Relaxed point defects in ZnAlSbTe (R3m)

Each is one defect in a periodic cell, named by the atoms that it adds and removes. Nearby atoms may have rearranged, and its site needn't be the most stable one. Unless it was free, the lattice is the bulk crystal's, which may come from another functional.

Y in place of one Zn atom (Al12Sb12Te12YZn11, charge +1), loosely relaxed in HSE06:
48
Lattice="-8.6607 2.5001 -7.0657 -2.1652 -8.7504 -7.0657 -10.8258 1.2501 7.0657" pbc="T T T"
Sb -10.843 -6.259 -11.321
Al -10.831 -3.717 -10.615
Te -4.546 -7.43 -8.073
Te -8.703 -0.223 -8.077
Te -10.828 -3.764 -7.976
Te -15.102 -3.747 -8.014
Te -6.483 -3.745 -8.042
Zn -17.206 -5.04 -7.068
Zn -12.985 -5.027 -7.055
Zn -8.633 -4.981 -7.095
Zn -4.349 -4.946 -7.042
Zn -10.933 -1.306 -7.008
Zn -6.455 -1.296 -7.042
Sb -17.348 -4.988 -4.475
Sb -8.624 -4.979 -4.498
Sb -19.49 -1.284 -4.477
Sb -15.15 -1.245 -4.46
Sb -12.999 -4.997 -4.444
Sb -4.332 -5 -4.441
Sb -10.833 -1.249 -4.416
Sb -6.499 -1.248 -4.442
Sb -12.995 2.497 -4.414
Al -15.182 -6.244 -3.664
Al -10.79 -6.23 -3.708
Al -6.493 -6.247 -3.597
Al -17.303 -2.49 -3.621
Al -12.997 -2.499 -3.595
Al -8.659 -2.498 -3.598
Al -4.339 -2.502 -3.589
Al -15.158 1.245 -3.594
Al -10.865 1.228 -3.523
Al -6.468 1.232 -3.55
Te -10.554 -6.1 -1.06
Te -13.002 -2.509 -0.946
Te -8.632 -2.457 -0.949
Te -4.354 -2.511 -0.94
Te -15.166 1.24 -0.947
Te -10.868 1.226 -0.89
Te -6.514 1.259 -0.911
Y -12.925 -7.463 -0.111
Zn -6.513 -3.76 0.001
Zn -10.801 -3.641 -0.005
Zn -13.03 -0.025 0.02
Zn -8.682 0.015 0.009
Zn -4.442 -0.061 0.06
Sb -13.007 -0.009 2.622
Sb -8.662 -0.009 2.62
Al -10.833 -1.278 3.397

Y in place of one Zn atom (Al12Sb12Te12YZn11, atomic moments summing to 0.4 μB), loosely relaxed in HSE06:
48
Lattice="-8.6607 2.5001 -7.0657 -2.1652 -8.7504 -7.0657 -10.8258 1.2501 7.0657" pbc="T T T"
Sb -10.793 -6.233 -11.442
Al -10.787 -3.735 -10.631
Te -4.68 -7.364 -8.087
Te -8.715 -0.367 -8.086
Te -15.108 -3.752 -8.022
Te -10.854 -3.808 -7.979
Te -6.485 -3.747 -8.043
Zn -17.252 -4.993 -7.082
Zn -8.633 -4.985 -7.09
Zn -13.005 -5.05 -7.036
Zn -4.343 -4.928 -7.032
Zn -10.958 -1.363 -6.992
Zn -6.44 -1.3 -7.033
Sb -17.32 -4.974 -4.49
Sb -8.602 -4.966 -4.495
Sb -19.466 -1.26 -4.492
Sb -15.133 -1.236 -4.465
Sb -12.968 -4.99 -4.431
Sb -4.297 -4.993 -4.435
Sb -10.817 -1.229 -4.407
Sb -6.474 -1.226 -4.437
Sb -12.972 2.498 -4.407
Al -15.156 -6.22 -3.647
Al -10.76 -6.211 -3.631
Al -6.464 -6.236 -3.606
Al -17.288 -2.478 -3.628
Al -12.98 -2.486 -3.589
Al -8.634 -2.48 -3.606
Al -4.323 -2.494 -3.581
Al -15.139 1.254 -3.589
Al -6.46 1.275 -3.57
Al -10.789 1.274 -3.536
Te -10.659 -6.157 -1.001
Te -8.639 -2.462 -0.955
Te -12.989 -2.508 -0.937
Te -4.355 -2.516 -0.929
Te -10.886 1.212 -0.894
Te -15.166 1.255 -0.937
Te -6.559 1.256 -0.918
Zn -6.519 -3.766 -0.004
Zn -10.785 -3.697 -0.018
Zn -13.044 -0.029 0.04
Zn -8.708 0.01 0.03
Zn -4.498 -0.059 0.076
Sb -12.99 0.002 2.644
Sb -8.641 0.016 2.635
Al -10.801 -1.263 3.42
Y -10.928 1.178 6.806

Y in place of one Zn atom (Al12Sb12Te12YZn11, charge -1), loosely relaxed in HSE06:
48
Lattice="-8.6607 2.5001 -7.0657 -2.1652 -8.7504 -7.0657 -10.8258 1.2501 7.0657" pbc="T T T"
Sb -10.861 -6.309 -11.345
Al -10.846 -3.774 -10.637
Te -4.507 -7.43 -8.081
Te -8.691 -0.467 -8.124
Te -10.815 -3.83 -7.986
Te -15.056 -3.747 -8.038
Te -6.496 -3.54 -8.003
Zn -17.17 -5.087 -7.133
Zn -12.963 -5.073 -7.071
Zn -8.512 -4.944 -7.135
Zn -4.47 -4.924 -7.116
Zn -15.178 -1.271 -7.06
Zn -10.935 -1.344 -7.056
Sb -17.384 -5.046 -4.509
Sb -13.012 -5.037 -4.459
Sb -8.626 -5.001 -4.52
Sb -4.325 -5.022 -4.495
Sb -19.486 -1.348 -4.5
Sb -15.191 -1.295 -4.457
Sb -6.501 -1.325 -4.47
Sb -10.842 -1.285 -4.441
Sb -12.998 2.47 -4.437
Al -15.212 -6.274 -3.66
Al -10.787 -6.26 -3.713
Al -6.479 -6.261 -3.62
Al -13.011 -2.528 -3.606
Al -8.651 -2.516 -3.605
Al -4.36 -2.529 -3.594
Al -15.163 1.214 -3.598
Al -17.324 -2.574 -3.533
Al -6.515 1.146 -3.533
Al -10.87 1.202 -3.527
Te -10.542 -6.144 -1.089
Te -13.021 -2.561 -0.955
Te -15.111 1.176 -0.981
Te -8.65 -2.489 -0.946
Te -4.363 -2.532 -0.938
Te -10.836 1.174 -0.889
Te -6.488 1.262 -0.871
Y -19.384 3.559 -0.184
Zn -10.818 -3.719 -0.028
Zn -13.013 -0.064 -0.005
Zn -4.388 -0.058 0.03
Zn -8.636 -0.012 0.036
Zn -17.283 1.814 0.643
Sb -8.703 -0.063 2.644
Sb -13.023 -0.044 2.598
Al -10.896 -1.353 3.432

Y in place of one Zn atom (Al12Sb12Te12YZn11, charge -2, atomic moments summing to 0.3 μB), relaxed in HSE06:
48
Lattice="-8.6607 2.5001 -7.0657 -2.1652 -8.7504 -7.0657 -10.8258 1.2501 7.0657" pbc="T T T"
Sb -10.827 -6.27 -11.548
Al -10.814 -3.794 -10.655
Te -8.685 -0.665 -8.093
Te -4.545 -7.441 -8.029
Te -10.848 -3.871 -7.982
Te -15.054 -3.756 -8.044
Te -6.472 -3.58 -8.017
Zn -17.186 -5.075 -7.123
Zn -8.517 -4.934 -7.121
Zn -4.453 -4.942 -7.097
Zn -15.183 -1.277 -7.071
Zn -12.981 -5.102 -7.041
Zn -10.985 -1.384 -7.04
Sb -17.346 -5.057 -4.5
Sb -8.622 -4.997 -4.508
Sb -4.301 -5.023 -4.483
Sb -19.48 -1.283 -4.478
Sb -15.182 -1.297 -4.465
Sb -6.492 -1.304 -4.469
Sb -12.997 -5.051 -4.428
Sb -10.838 -1.268 -4.433
Sb -12.981 2.477 -4.44
Al -15.174 -6.289 -3.591
Al -10.787 -6.267 -3.636
Al -6.464 -6.25 -3.629
Al -17.33 -2.569 -3.557
Al -13.002 -2.531 -3.607
Al -8.637 -2.504 -3.617
Al -4.353 -2.521 -3.613
Al -15.141 1.216 -3.611
Al -6.527 1.19 -3.577
Al -10.796 1.254 -3.581
Te -10.567 -6.142 -1.029
Te -13.016 -2.57 -0.952
Te -8.65 -2.479 -0.958
Te -15.107 1.182 -0.992
Te -4.373 -2.523 -0.948
Te -10.837 1.168 -0.926
Te -6.525 1.282 -0.905
Zn -10.802 -3.72 -0.001
Zn -13.019 -0.068 -0.016
Zn -8.636 -0.007 0.038
Zn -4.445 -0.042 0.031
Zn -17.333 1.805 0.62
Sb -13.013 -0.037 2.598
Sb -8.676 -0.047 2.65
Al -10.867 -1.274 3.502
Y -10.763 0.909 6.605

Y in place of one Zn atom (Al12Sb12Te12YZn11, charge -3), relaxed in HSE06:
48
Lattice="-8.6607 2.5001 -7.0657 -2.1652 -8.7504 -7.0657 -10.8258 1.2501 7.0657" pbc="T T T"
Sb -10.867 -6.27 -11.348
Al -10.714 -3.731 -10.684
Te -8.714 -0.579 -8.155
Te -4.543 -7.475 -8.061
Te -6.504 -3.588 -8.063
Te -15.095 -3.794 -8.048
Te -10.85 -3.837 -7.994
Zn -8.536 -4.957 -7.158
Zn -17.272 -5.128 -7.098
Zn -12.98 -5.093 -7.076
Zn -4.504 -4.97 -7.125
Zn -15.188 -1.306 -7.071
Zn -10.908 -1.356 -7.004
Sb -12.99 -5.114 -4.464
Sb -4.291 -5.078 -4.494
Sb -17.321 -5.029 -4.491
Sb -8.588 -4.99 -4.537
Sb -15.213 -1.348 -4.463
Sb -12.98 2.446 -4.454
Sb -6.466 -1.352 -4.431
Sb -10.846 -1.316 -4.399
Sb -19.514 -1.011 -4.383
Al -10.723 -6.311 -3.731
Al -6.493 1.177 -3.672
Al -15.199 -6.378 -3.647
Al -6.46 -6.281 -3.631
Al -13.03 -2.596 -3.613
Al -4.33 -2.59 -3.579
Al -17.473 -2.52 -3.625
Al -8.624 -2.529 -3.594
Al -15.14 1.173 -3.627
Al -10.837 1.197 -3.54
Te -10.563 -6.172 -1.105
Te -13.018 -2.657 -0.965
Te -15.104 1.139 -1.01
Te -6.508 1.253 -0.956
Te -4.358 -2.563 -0.919
Te -8.684 -2.547 -0.949
Te -10.858 1.142 -0.901
Y -19.392 3.457 -0.233
Zn -13.022 -0.154 -0.052
Zn -4.436 -0.052 0.009
Zn -8.623 -0.048 -0.047
Zn -10.825 -3.843 0.134
Zn -17.352 1.628 0.569
Sb -13.007 -0.147 2.55
Sb -8.618 -0.08 2.545
Al -10.828 0.117 4.025

V in place of one Al atom (Al11Sb12Te12VZn12, charge +2), relaxed in r2SCAN+rVV10:
48
Lattice="-8.6607 2.5001 -7.0657 -2.1652 -8.7504 -7.0657 -10.8258 1.2501 7.0657" pbc="T T T"
Sb -10.787 -6.233 -11.508
Al -10.847 -3.729 -10.66
Te -4.324 -7.501 -8.007
Te -15.137 -3.755 -7.958
Te -6.512 -3.764 -7.984
Te -10.808 -3.732 -7.989
Te -8.652 -0.001 -8.006
Zn -17.271 -5.057 -7.065
Zn -12.947 -5.016 -7.134
Zn -8.67 -5.012 -7.107
Zn -4.344 -5.011 -7.08
Zn -6.505 -1.264 -7.082
Zn -10.827 -1.235 -7.073
Zn -8.726 2.46 -7.041
Sb -12.872 -5.089 -4.46
Sb -17.297 -5.02 -4.461
Sb -4.355 -4.993 -4.475
Sb -15.193 -1.278 -4.47
Sb -6.497 -1.278 -4.477
Sb -19.488 -1.23 -4.465
Sb -10.829 -1.242 -4.471
Sb -12.984 2.49 -4.474
Sb -8.693 -5.02 -4.424
Al -15.143 -6.3 -3.592
Al -6.47 -6.297 -3.557
Al -17.352 -2.523 -3.589
Al -12.995 -2.485 -3.604
Al -8.683 -2.457 -3.559
Al -4.339 -2.509 -3.578
Al -15.14 1.23 -3.605
Al -6.483 1.216 -3.593
Al -10.806 1.26 -3.613
V -10.777 -6.227 -3.471
Te -13.012 -2.512 -0.953
Te -15.169 1.231 -0.955
Te -10.825 -6.255 -0.901
Te -8.651 -2.485 -0.896
Te -4.327 -2.501 -0.927
Te -10.825 1.249 -0.942
Te -6.474 1.247 -0.923
Zn -8.655 0.034 -0.066
Zn -10.844 -3.687 -0.004
Zn -6.487 -3.747 -0.002
Zn -13 -0.012 -0.05
Zn -4.32 -0.012 -0.011
Sb -13.008 -0.015 2.557
Sb -8.675 0.139 2.608
Al -10.857 -1.225 3.474

V in place of one Al atom (Al11Sb12Te12VZn12, atomic moments summing to 1.9 μB), relaxed in r2SCAN+rVV10:
48
Lattice="-8.6607 2.5001 -7.0657 -2.1652 -8.7504 -7.0657 -10.8258 1.2501 7.0657" pbc="T T T"
Sb -10.826 -6.253 -11.503
Al -10.821 -3.744 -10.661
Te -4.326 -7.51 -8.003
Te -15.153 -3.752 -7.999
Te -10.823 -3.75 -8.001
Te -6.496 -3.756 -8.004
Te -8.662 0.003 -8.001
Zn -12.992 -5.011 -7.085
Zn -8.659 -5.002 -7.085
Zn -10.828 -1.251 -7.069
Zn -17.292 -5.03 -7.05
Zn -8.688 2.482 -7.037
Sb -12.953 -5.038 -4.472
Sb -8.64 -4.992 -4.471
Sb -4.323 -5.001 -4.472
Sb -15.156 -1.253 -4.471
Sb -10.834 -1.255 -4.464
Sb -6.491 -1.249 -4.472
Sb -12.997 2.492 -4.464
Sb -17.302 -5.009 -4.449
Sb -19.481 -1.235 -4.449
Al -15.133 -6.265 -3.603
Al -6.48 -6.258 -3.601
Al -17.315 -2.5 -3.607
Al -13 -2.524 -3.622
Al -8.657 -2.488 -3.601
Al -4.334 -2.505 -3.597
Al -15.177 1.248 -3.62
Al -10.834 1.242 -3.599
Al -6.485 1.246 -3.597
V -10.777 -6.228 -3.472
Te -12.994 -2.513 -0.953
Te -15.158 1.239 -0.951
Te -8.658 -2.501 -0.934
Te -4.329 -2.501 -0.938
Te -10.833 1.241 -0.942
Te -6.493 1.248 -0.936
Te -10.82 -6.256 -0.829
Zn -15.158 -3.76 -0.013
Zn -6.498 -3.754 -0.006
Zn -10.83 -3.725 0.015
Zn -17.326 -0.004 -0.013
Zn -13.001 -0.018 -0.019
Zn -8.666 -0.002 -0.016
Zn -4.332 -0.002 -0.003
Sb -13.003 -0.01 2.588
Sb -8.673 0.041 2.596
Al -10.826 -1.23 3.464

V in place of one Al atom (Al11Sb12Te12VZn12, charge -2, atomic moments summing to 2.9 μB), relaxed in r2SCAN+rVV10:
48
Lattice="-8.6607 2.5001 -7.0657 -2.1652 -8.7504 -7.0657 -10.8258 1.2501 7.0657" pbc="T T T"
Sb -10.851 -6.269 -11.449
Al -10.818 -3.737 -10.659
Te -15.208 -3.758 -8.068
Te -4.312 -7.511 -7.99
Te -10.831 -3.756 -8.011
Te -6.447 -3.728 -8.043
Te -8.658 0.014 -7.987
Zn -13.057 -4.963 -7.064
Zn -8.609 -4.977 -7.114
Zn -10.83 -1.257 -7.07
Zn -17.33 -5.024 -7.014
Zn -8.678 2.485 -6.976
Sb -12.915 -5.025 -4.488
Sb -8.729 -5.043 -4.549
Sb -4.32 -4.999 -4.47
Sb -10.832 -1.262 -4.463
Sb -15.136 -1.241 -4.497
Sb -6.485 -1.248 -4.467
Sb -13.002 2.495 -4.462
Sb -17.282 -5.016 -4.413
Sb -19.48 -1.214 -4.415
Al -6.55 -6.211 -3.68
Al -13.007 -2.56 -3.652
Al -8.651 -2.573 -3.678
Al -15.215 1.262 -3.651
Al -15.08 -6.214 -3.603
Al -17.292 -2.485 -3.64
Al -4.305 -2.491 -3.618
Al -10.859 1.227 -3.565
Al -6.476 1.245 -3.594
V -10.817 -6.248 -3.358
Te -12.975 -2.504 -0.962
Te -8.685 -2.546 -1
Te -4.338 -2.507 -0.956
Te -15.148 1.254 -0.962
Te -10.829 1.247 -0.917
Te -6.5 1.239 -0.946
Te -10.838 -6.266 -0.696
Zn -10.843 -3.757 0.05
Zn -6.526 -3.776 -0.034
Zn -15.128 -3.749 -0.012
Zn -8.663 -0.08 0.004
Zn -17.303 0.013 -0.008
Zn -12.998 -0.009 0
Zn -4.334 -0.002 -0.002
Sb -12.965 0.009 2.613
Sb -8.644 0.073 2.579
Al -10.753 -1.21 3.465

V in place of one Al atom (Al11Sb12Te12VZn12, charge -4, atomic moments summing to 3 μB), relaxed in r2SCAN+rVV10:
48
Lattice="-8.6607 2.5001 -7.0657 -2.1652 -8.7504 -7.0657 -10.8258 1.2501 7.0657" pbc="T T T"
Zn -10.807 -6.24 -14.022
Sb -10.868 -6.284 -11.419
Al -10.818 -3.748 -10.639
Te -15.226 -3.75 -8.098
Te -4.296 -7.511 -7.993
Te -10.844 -3.768 -7.993
Te -6.438 -3.728 -8.035
Te -8.643 0.025 -7.988
Zn -8.605 -4.969 -7.069
Zn -13.096 -4.949 -7.058
Zn -10.815 -1.254 -7.08
Zn -17.342 -4.979 -7.002
Sb -8.813 -5.077 -4.504
Sb -12.914 -5.008 -4.493
Sb -4.299 -4.973 -4.456
Sb -10.824 -1.268 -4.469
Sb -15.137 -1.245 -4.463
Sb -6.448 -1.243 -4.453
Sb -13.005 2.515 -4.466
Sb -17.305 -5.038 -4.391
Sb -19.516 -1.234 -4.395
Al -6.57 -6.169 -3.734
Al -8.631 -2.588 -3.736
Al -17.314 -2.496 -3.655
Al -12.983 -2.548 -3.666
Al -15.188 1.277 -3.661
Al -15.059 -6.199 -3.622
Al -4.257 -2.461 -3.609
Al -10.884 1.22 -3.58
Al -6.478 1.255 -3.57
V -10.887 -6.314 -3.39
Te -8.692 -2.567 -1.033
Te -12.954 -2.507 -0.97
Te -15.134 1.276 -0.965
Te -4.342 -2.513 -0.941
Te -10.837 1.248 -0.921
Te -6.515 1.235 -0.924
Te -10.84 -6.265 -0.755
Zn -6.547 -3.78 -0.007
Zn -15.107 -3.74 -0.005
Zn -8.677 -0.115 -0.005
Zn -17.281 0.023 -0.002
Zn -13.004 -0.016 0.002
Zn -4.325 0.007 -0.011
Zn -10.819 -3.784 0.061
Sb -12.943 0.019 2.62
Sb -8.632 0.032 2.562
Al -10.737 -1.21 3.448

V in place of one Al atom (Al11Sb12Te12VZn12, charge -3, atomic moments summing to 3.2 μB), relaxed in r2SCAN+rVV10:
48
Lattice="-8.6607 2.5001 -7.0657 -2.1652 -8.7504 -7.0657 -10.8258 1.2501 7.0657" pbc="T T T"
Zn -10.798 -6.237 -14.04
Sb -10.874 -6.284 -11.442
Al -10.819 -3.76 -10.639
Te -15.217 -3.755 -8.08
Te -4.3 -7.515 -7.99
Te -10.84 -3.767 -7.992
Te -6.431 -3.723 -8.037
Te -8.651 0.025 -7.985
Zn -13.087 -4.962 -7.055
Zn -8.601 -4.973 -7.078
Zn -10.824 -1.256 -7.071
Zn -17.355 -4.982 -7.004
Sb -12.934 -5.04 -4.492
Sb -8.73 -5.043 -4.516
Sb -4.293 -4.991 -4.476
Sb -10.823 -1.273 -4.462
Sb -15.137 -1.242 -4.488
Sb -6.462 -1.236 -4.473
Sb -13.004 2.508 -4.46
Sb -17.31 -5.023 -4.396
Sb -19.498 -1.235 -4.394
Al -6.537 -6.187 -3.692
Al -12.999 -2.576 -3.669
Al -8.624 -2.574 -3.689
Al -15.221 1.277 -3.667
Al -15.084 -6.207 -3.605
Al -17.294 -2.488 -3.635
Al -4.288 -2.483 -3.623
Al -10.874 1.217 -3.562
Al -6.494 1.251 -3.574
V -10.83 -6.258 -3.411
Te -8.691 -2.557 -1.009
Te -12.954 -2.506 -0.974
Te -4.341 -2.507 -0.956
Te -15.137 1.282 -0.971
Te -10.842 1.245 -0.914
Te -6.517 1.235 -0.927
Te -10.837 -6.257 -0.774
Zn -6.535 -3.78 -0.026
Zn -15.104 -3.747 -0.02
Zn -8.682 -0.103 0.009
Zn -17.282 0.029 -0.02
Zn -13.013 -0.019 0.005
Zn -4.331 0.005 -0.002
Zn -10.83 -3.789 0.063
Sb -12.957 0.014 2.621
Sb -8.663 0.061 2.572
Al -10.747 -1.215 3.464

V in place of one Al atom (Al11Sb12Te12VZn12, charge -1, atomic moments summing to 2.4 μB), loosely relaxed in r2SCAN+rVV10:
48
Lattice="-8.6607 2.5001 -7.0657 -2.1652 -8.7504 -7.0657 -10.8258 1.2501 7.0657" pbc="T T T"
Sb -10.828 -6.255 -11.504
Al -10.819 -3.749 -10.654
Te -4.317 -7.511 -7.994
Te -15.171 -3.758 -8.025
Te -10.826 -3.752 -7.999
Te -6.491 -3.75 -8.002
Te -8.659 0.013 -7.992
Zn -13.018 -4.989 -7.071
Zn -10.827 -1.251 -7.064
Zn -21.619 -4.984 -7.042
Zn -17.334 -5.003 -7.045
Zn -8.653 -4.992 -7.043
Sb -8.698 -5.026 -4.451
Sb -4.315 -4.997 -4.467
Sb -13.02 -4.938 -4.477
Sb -15.154 -1.253 -4.474
Sb -10.816 -1.25 -4.457
Sb -6.481 -1.244 -4.465
Sb -12.985 2.503 -4.46
Sb -17.314 -5.005 -4.44
Sb -19.484 -1.245 -4.438
V -10.903 -6.306 -3.568
Al -15.134 -6.227 -3.599
Al -6.508 -6.223 -3.631
Al -17.31 -2.497 -3.601
Al -13.004 -2.482 -3.614
Al -8.639 -2.531 -3.631
Al -4.31 -2.493 -3.605
Al -15.143 1.223 -3.612
Al -10.828 1.246 -3.589
Al -6.488 1.25 -3.588
Te -8.668 -2.523 -0.959
Te -10.803 -6.241 -0.879
Te -12.986 -2.504 -0.944
Te -4.33 -2.504 -0.941
Te -15.149 1.248 -0.941
Te -10.823 1.248 -0.929
Te -6.494 1.253 -0.932
Zn -15.152 -3.756 -0.01
Zn -10.833 -3.769 0.022
Zn -6.509 -3.767 -0.013
Zn -17.32 0.001 -0.007
Zn -12.995 -0.011 0
Zn -8.658 -0.039 -0.014
Zn -4.332 -0.003 -0.001
Sb -8.616 -0.071 2.581
Sb -12.969 0.008 2.61
Al -10.792 -1.248 3.469

V in place of one Al atom (Al11Sb12Te12VZn12, charge +1, atomic moments summing to 1.2 μB), relaxed in r2SCAN+rVV10:
48
Lattice="-8.6607 2.5001 -7.0657 -2.1652 -8.7504 -7.0657 -10.8258 1.2501 7.0657" pbc="T T T"
Sb -10.812 -6.242 -11.51
Al -10.829 -3.735 -10.666
Te -4.33 -7.507 -8.001
Te -15.152 -3.75 -7.986
Te -6.51 -3.762 -7.989
Te -10.812 -3.739 -7.999
Te -8.66 0.001 -8
Zn -17.276 -5.048 -7.056
Zn -12.969 -5.007 -7.119
Zn -8.668 -5.007 -7.085
Zn -4.341 -5.012 -7.079
Zn -6.504 -1.259 -7.077
Zn -10.83 -1.242 -7.069
Zn -8.705 2.474 -7.047
Sb -12.935 -5.094 -4.485
Sb -17.306 -5.008 -4.455
Sb -4.334 -4.998 -4.474
Sb -15.18 -1.263 -4.47
Sb -6.496 -1.256 -4.473
Sb -19.485 -1.232 -4.457
Sb -10.838 -1.249 -4.465
Sb -13.001 2.494 -4.468
Sb -8.668 -5.006 -4.427
Al -15.152 -6.282 -3.594
Al -6.476 -6.27 -3.589
Al -17.339 -2.51 -3.597
Al -12.998 -2.516 -3.618
Al -8.671 -2.473 -3.592
Al -4.342 -2.507 -3.587
Al -6.484 1.239 -3.601
Al -15.173 1.252 -3.615
Al -10.828 1.254 -3.611
V -10.787 -6.23 -3.462
Te -13.008 -2.513 -0.958
Te -15.165 1.231 -0.955
Te -10.808 -6.247 -0.854
Te -8.661 -2.502 -0.926
Te -4.331 -2.502 -0.933
Te -10.827 1.248 -0.942
Te -6.482 1.254 -0.935
Zn -8.656 0.01 -0.057
Zn -10.844 -3.703 0.006
Zn -6.497 -3.75 -0.006
Zn -12.999 -0.017 -0.034
Zn -4.331 -0.008 -0.007
Sb -13.007 -0.013 2.573
Sb -8.71 0.094 2.575
Al -10.846 -1.232 3.473

V in place of one Al atom (Al11Sb12Te12VZn12, charge +1, atomic moments summing to 1.2 μB), relaxed in HSE06:
48
Lattice="-8.6607 2.5001 -7.0657 -2.1652 -8.7504 -7.0657 -10.8258 1.2501 7.0657" pbc="T T T"
Sb -10.821 -6.245 -11.5
Al -10.831 -3.738 -10.665
Te -4.324 -7.504 -8.018
Te -15.137 -3.757 -7.988
Te -6.509 -3.76 -7.999
Te -10.822 -3.741 -8.006
Te -8.655 0.001 -8.016
Zn -17.278 -5.043 -7.059
Zn -12.966 -5.023 -7.106
Zn -8.676 -5.013 -7.102
Zn -4.341 -5.011 -7.074
Zn -15.158 -1.253 -7.065
Zn -6.503 -1.259 -7.072
Zn -10.831 -1.242 -7.074
Zn -8.71 2.468 -7.042
Sb -12.936 -5.055 -4.459
Sb -4.338 -5 -4.461
Sb -15.168 -1.257 -4.458
Sb -10.842 -1.252 -4.465
Sb -6.498 -1.256 -4.461
Sb -13.002 2.49 -4.465
Sb -17.303 -5.01 -4.448
Sb -8.655 -4.994 -4.44
Sb -19.485 -1.229 -4.447
Al -15.144 -6.285 -3.6
Al -6.475 -6.279 -3.58
Al -17.329 -2.505 -3.598
Al -12.999 -2.509 -3.613
Al -8.677 -2.464 -3.581
Al -4.346 -2.51 -3.59
Al -15.166 1.246 -3.612
Al -10.831 1.249 -3.615
Al -6.49 1.242 -3.602
V -10.782 -6.227 -3.493
Te -13.004 -2.514 -0.961
Te -15.168 1.239 -0.961
Te -10.835 1.241 -0.964
Te -10.822 -6.254 -0.887
Te -8.656 -2.487 -0.924
Te -4.335 -2.505 -0.944
Te -6.486 1.244 -0.942
Zn -10.839 -3.705 0.006
Zn -13.004 -0.016 -0.03
Zn -8.665 0.022 -0.039
Zn -4.327 -0.012 -0.009
Sb -13.019 -0.016 2.584
Sb -8.681 0.071 2.608
Al -10.852 -1.223 3.469

V in place of one Al atom (Al11Sb12Te12VZn12, charge -1, atomic moments summing to 2.5 μB), relaxed in HSE06:
48
Lattice="-8.6607 2.5001 -7.0657 -2.1652 -8.7504 -7.0657 -10.8258 1.2501 7.0657" pbc="T T T"
Sb -10.84 -6.261 -11.492
Al -10.819 -3.756 -10.651
Te -4.314 -7.509 -8.004
Te -15.172 -3.757 -8.044
Te -10.825 -3.755 -8.001
Te -6.486 -3.75 -8.017
Te -8.653 0.012 -8.003
Zn -13.024 -4.985 -7.064
Zn -10.825 -1.251 -7.064
Zn -21.619 -4.985 -7.036
Zn -17.339 -4.997 -7.045
Zn -8.648 -4.995 -7.038
Sb -4.309 -4.998 -4.455
Sb -13.041 -4.923 -4.47
Sb -15.144 -1.248 -4.465
Sb -6.481 -1.236 -4.454
Sb -12.987 2.506 -4.45
Sb -17.323 -5.006 -4.433
Sb -8.686 -5.015 -4.449
Sb -19.491 -1.254 -4.432
Sb -10.816 -1.254 -4.45
V -10.905 -6.304 -3.587
Al -15.14 -6.219 -3.602
Al -6.509 -6.216 -3.639
Al -17.306 -2.493 -3.607
Al -13.001 -2.481 -3.611
Al -8.635 -2.532 -3.637
Al -4.308 -2.49 -3.608
Al -15.141 1.225 -3.612
Al -10.833 1.243 -3.586
Al -6.494 1.257 -3.586
Te -8.667 -2.522 -0.978
Te -10.813 -6.247 -0.889
Te -12.979 -2.504 -0.947
Te -4.333 -2.506 -0.949
Te -10.817 1.248 -0.931
Te -6.497 1.248 -0.937
Te -15.147 1.253 -0.949
Zn -15.149 -3.755 -0.005
Zn -10.827 -3.776 0.022
Zn -6.514 -3.769 -0.013
Zn -17.316 0.001 -0.004
Zn -12.994 -0.01 0.004
Zn -8.657 -0.047 -0.003
Zn -4.33 -0.004 0.002
Sb -8.617 -0.093 2.591
Sb -12.964 0.012 2.622
Al -10.788 -1.257 3.465

V in place of one Al atom (Al11Sb12Te12VZn12, charge -2, atomic moments summing to 3 μB), relaxed in HSE06:
48
Lattice="-8.6607 2.5001 -7.0657 -2.1652 -8.7504 -7.0657 -10.8258 1.2501 7.0657" pbc="T T T"
Sb -10.863 -6.274 -11.442
Al -10.813 -3.746 -10.654
Te -15.198 -3.756 -8.081
Te -6.452 -3.732 -8.055
Te -4.31 -7.513 -8.002
Te -10.834 -3.759 -8.012
Te -8.657 0.017 -8.001
Zn -13.059 -4.972 -7.056
Zn -8.615 -4.979 -7.099
Zn -10.824 -1.26 -7.066
Zn -17.327 -5.021 -7.018
Zn -8.673 2.489 -6.976
Sb -12.933 -5.031 -4.483
Sb -8.706 -5.029 -4.536
Sb -4.307 -5.001 -4.461
Sb -10.828 -1.268 -4.452
Sb -15.124 -1.235 -4.484
Sb -6.481 -1.234 -4.462
Sb -13.008 2.502 -4.454
Sb -17.298 -5.016 -4.41
Sb -19.484 -1.225 -4.409
Al -6.541 -6.2 -3.684
Al -13.004 -2.57 -3.659
Al -8.636 -2.569 -3.683
Al -15.222 1.269 -3.659
Al -15.091 -6.206 -3.61
Al -17.285 -2.482 -3.644
Al -4.306 -2.489 -3.619
Al -10.866 1.225 -3.565
Al -6.485 1.255 -3.587
V -10.812 -6.243 -3.36
Te -12.974 -2.507 -0.976
Te -8.685 -2.539 -1.014
Te -4.336 -2.513 -0.96
Te -15.147 1.255 -0.976
Te -10.831 1.242 -0.923
Te -6.502 1.24 -0.944
Te -10.835 -6.264 -0.694
Zn -15.13 -3.751 -0.012
Zn -10.84 -3.758 0.048
Zn -6.531 -3.775 -0.03
Zn -8.667 -0.08 0.013
Zn -17.305 0.012 -0.011
Zn -13.001 -0.014 0.003
Zn -4.333 -0.005 -0.002
Sb -12.964 0.012 2.625
Sb -8.657 0.062 2.585
Al -10.753 -1.219 3.457
